Relaxed structures from a DFT study of the gas-phase oxidative addition Mo(CH2CHCH2)Cp(CO) + SiH2Cl2 → MoH(CH2CHCH2)(SiHCl2)Cp(CO)

They can include metastable forms and fragments. Learned potentials proposed many of the starting structures.

A free molecule (9 C, 2 Cl, 12 H, 1 Mo, 1 O and 1 Si atoms, singlet), relaxed in ωB97X-D3(BJ):
26
pbc="F F F"
Mo 0.076 -0.29 0.075
C 0.578 1.358 1.565
H 0.285 1.094 2.585
H 0.338 2.388 1.289
C 1.761 0.788 1.008
H 2.32 1.359 0.262
C 2.076 -0.575 1.198
H 2.915 -0.99 0.632
H 1.882 -1.058 2.158
C -0.864 -0.954 -1.913
H -1.522 -1.82 -1.969
C -1.284 0.384 -1.698
H -2.311 0.724 -1.588
C -0.124 1.214 -1.71
H -0.123 2.291 -1.543
C 1.011 0.395 -1.96
H 2.042 0.733 -2.045
C 0.562 -0.95 -2.073
H 1.188 -1.818 -2.274
C 0.003 -2.204 0.532
O -0.047 -3.315 0.811
Cl -2.657 2.279 0.688
Si -1.996 0.34 1.155
H -2.111 0.359 2.63
Cl -3.594 -0.883 0.583
H -0.404 -0.849 1.604

The products' complex (9 C, 2 Cl, 12 H, 1 Mo, 1 O and 1 Si atoms, singlet), relaxed in ωB97X-D3(BJ):
26
pbc="F F F"
Mo -0.054 -0.281 0.115
C 1.078 1.207 1.411
H 1.312 2.185 0.981
H 0.683 1.255 2.429
C 1.912 0.112 1.036
H 2.68 0.267 0.274
C 1.604 -1.208 1.432
H 1.2 -1.407 2.427
H 2.193 -2.023 1
C 0.407 0.902 -1.85
H 0.84 1.902 -1.817
C -0.988 0.613 -1.829
H -1.793 1.344 -1.843
C -1.14 -0.797 -1.844
H -2.091 -1.329 -1.846
C 0.169 -1.384 -1.89
H 0.394 -2.449 -1.933
C 1.12 -0.327 -1.909
H 2.202 -0.442 -1.955
C -0.942 -1.903 0.801
O -1.462 -2.838 1.213
Cl -3.637 0.781 0.438
Si -1.678 1.309 0.946
H -1.785 1.609 2.391
H -0.76 -0.345 1.659
Cl -1.462 3.247 0.164

The reactants' complex (9 C, 2 Cl, 12 H, 1 Mo, 1 O and 1 Si atoms, singlet), relaxed in ωB97X-D3(BJ):
26
pbc="F F F"
Mo 0.123 -0.12 0.054
C 1.293 -0.988 1.739
H 1.47 -0.414 2.655
H 2.191 -1.491 1.36
C 0.054 -1.701 1.607
H -0.746 -1.659 2.351
C -0.095 -2.347 0.356
H 0.796 -2.789 -0.103
H -1.035 -2.854 0.116
C 1.3 -0.535 -1.973
H 1.374 -1.515 -2.444
C 2.17 -0.011 -0.98
H 3.052 -0.507 -0.58
C 1.718 1.302 -0.634
H 2.213 1.988 0.052
C 0.553 1.585 -1.42
H 0.002 2.524 -1.446
C 0.301 0.438 -2.227
H -0.533 0.321 -2.919
C -0.298 1.094 1.514
O -0.381 1.854 2.386
Cl -4.954 1.472 -0.368
Si -2.994 1.287 0.208
H -2.967 1.186 1.67
H -2.258 2.399 -0.401
Cl -2.354 -0.518 -0.574
